Relaxed crystal structures

Na2Gd2Sb2Se9 (C2/m), relaxed in r2SCAN+rVV10:
{"group": "C2/m", "cell": {"a": 22.274, "b": 8.204, "c": 20.337, "beta": 123.2}, "sites": [["Na", "8j", 0.1077, 0.2496, 0.4402], ["Na", "8j", 0.1676, 0.2491, 0.06], ["Gd", "8j", 0.092, 0.2505, 0.8021], ["Gd", "8j", 0.2101, 0.2504, 0.3022], ["Sb", "4i", 0.031, 0, 0.1112], ["Sb", "4i", 0.0797, 0, 0.6121], ["Sb", "4i", 0.4087, 0, 0.3739], ["Sb", "4i", 0.464, 0, 0.8731], ["Se", "4g", 0, 0.2391, 0], ["Se", "4h", 0, 0.2384, 0.5], ["Se", "4i", 0.0048, 0, 0.6765], ["Se", "4i", 0.1156, 0, 0.9186], ["Se", "4i", 0.1698, 0, 0.1754], ["Se", "4i", 0.1785, 0, 0.3809], ["Se", "4i", 0.2023, 0, 0.8805], ["Se", "4i", 0.1948, 0, 0.5795], ["Se", "4i", 0.3033, 0, 0.4219], ["Se", "4i", 0.2987, 0, 0.1174], ["Se", "4i", 0.3192, 0, 0.6176], ["Se", "4i", 0.3274, 0, 0.8222], ["Se", "4i", 0.3822, 0, 0.0762], ["Se", "4i", 0.4943, 0, 0.3235], ["Se", "8j", 0.0522, 0.2546, 0.2205], ["Se", "8j", 0.1684, 0.2554, 0.7205]]}

Rb2Gd2Sb2Se9 (C2/m), relaxed in r2SCAN+rVV10:
{"group": "C2/m", "cell": {"a": 23.179, "b": 8.432, "c": 21.171, "beta": 123.01}, "sites": [["Rb", "8j", 0.1175, 0.2503, 0.4451], ["Rb", "8j", 0.1733, 0.2469, 0.0554], ["Gd", "8j", 0.086, 0.2507, 0.7955], ["Gd", "8j", 0.2092, 0.251, 0.2956], ["Sb", "4i", 0.033, 0, 0.1072], ["Sb", "4i", 0.073, 0, 0.6074], ["Sb", "4i", 0.4008, 0, 0.3605], ["Sb", "4i", 0.4581, 0, 0.8604], ["Se", "4g", 0, 0.2245, 0], ["Se", "4h", 0, 0.2246, 0.5], ["Se", "4i", 0.009, 0, 0.6786], ["Se", "4i", 0.1004, 0, 0.8999], ["Se", "4i", 0.1673, 0, 0.1776], ["Se", "4i", 0.1796, 0, 0.3698], ["Se", "4i", 0.1899, 0, 0.8736], ["Se", "4i", 0.1978, 0, 0.598], ["Se", "4i", 0.2971, 0, 0.4057], ["Se", "4i", 0.312, 0, 0.127], ["Se", "4i", 0.3125, 0, 0.623], ["Se", "4i", 0.3288, 0, 0.8187], ["Se", "4i", 0.3941, 0, 0.0914], ["Se", "4i", 0.4886, 0, 0.3197], ["Se", "8j", 0.0558, 0.2583, 0.2228], ["Se", "8j", 0.1673, 0.2574, 0.7228]]}

Li2Gd2Sb2Se9 (Pbam), relaxed in r2SCAN+rVV10:
{"group": "Pbam", "cell": {"a": 11.397, "b": 16.409, "c": 4.055}, "sites": [["Li", "4g", 0.2249, 0.0565, 0], ["Gd", "4g", 0.1346, 0.3049, 0], ["Sb", "4h", 0.0464, 0.8762, 0.5], ["Se", "2a", 0, 0, 0], ["Se", "4g", 0.1051, 0.7704, 0], ["Se", "4h", 0.0029, 0.388, 0.5], ["Se", "4h", 0.1744, 0.1703, 0.5], ["Se", "4h", 0.2058, 0.4304, 0.5]]}

Cs2Gd2Sb2Se9 (C2/m), relaxed in r2SCAN+rVV10:
{"group": "C2/m", "cell": {"a": 23.756, "b": 8.461, "c": 21.521, "beta": 123.09}, "sites": [["Cs", "8j", 0.1282, 0.2488, 0.4494], ["Cs", "8j", 0.1804, 0.2451, 0.0504], ["Gd", "8j", 0.0758, 0.2505, 0.7927], ["Gd", "8j", 0.2159, 0.2509, 0.2921], ["Sb", "4i", 0.0395, 0, 0.1069], ["Sb", "4i", 0.0666, 0, 0.6068], ["Sb", "4i", 0.4032, 0, 0.3525], ["Sb", "4i", 0.4479, 0, 0.8533], ["Se", "4g", 0, 0.2221, 0], ["Se", "4h", 0, 0.2224, 0.5], ["Se", "4i", 0.0042, 0, 0.6773], ["Se", "4i", 0.0825, 0, 0.8903], ["Se", "4i", 0.1711, 0, 0.1758], ["Se", "4i", 0.1924, 0, 0.3694], ["Se", "4i", 0.177, 0, 0.876], ["Se", "4i", 0.1908, 0, 0.608], ["Se", "4i", 0.3048, 0, 0.397], ["Se", "4i", 0.3257, 0, 0.1267], ["Se", "4i", 0.2984, 0, 0.6213], ["Se", "4i", 0.3239, 0, 0.8195], ["Se", "4i", 0.4108, 0, 0.0992], ["Se", "4i", 0.4937, 0, 0.3194], ["Se", "8j", 0.0669, 0.2583, 0.2279], ["Se", "8j", 0.1615, 0.2571, 0.7282]]}

Cs2Y2Sb2Se9 (C2/m), relaxed in r2SCAN+rVV10:
{"group": "C2/m", "cell": {"a": 23.804, "b": 8.376, "c": 21.494, "beta": 123.24}, "sites": [["Cs", "8j", 0.1279, 0.2492, 0.4489], ["Cs", "8j", 0.1806, 0.2452, 0.051], ["Y", "8j", 0.0763, 0.2498, 0.7933], ["Y", "8j", 0.2162, 0.2508, 0.2927], ["Sb", "4i", 0.0398, 0, 0.1077], ["Sb", "4i", 0.0672, 0, 0.6074], ["Sb", "4i", 0.4034, 0, 0.3521], ["Sb", "4i", 0.4478, 0, 0.8531], ["Se", "4g", 0, 0.2246, 0], ["Se", "4h", 0, 0.2248, 0.5], ["Se", "4i", 0.0053, 0, 0.6786], ["Se", "4i", 0.0819, 0, 0.8903], ["Se", "4i", 0.1718, 0, 0.1774], ["Se", "4i", 0.1942, 0, 0.3707], ["Se", "4i", 0.1768, 0, 0.8769], ["Se", "4i", 0.1905, 0, 0.608], ["Se", "4i", 0.306, 0, 0.3965], ["Se", "4i", 0.3262, 0, 0.1265], ["Se", "4i", 0.2981, 0, 0.6215], ["Se", "4i", 0.3236, 0, 0.8181], ["Se", "4i", 0.4116, 0, 0.0995], ["Se", "4i", 0.4929, 0, 0.3177], ["Se", "8j", 0.0675, 0.2566, 0.2287], ["Se", "8j", 0.1617, 0.2554, 0.7292]]}
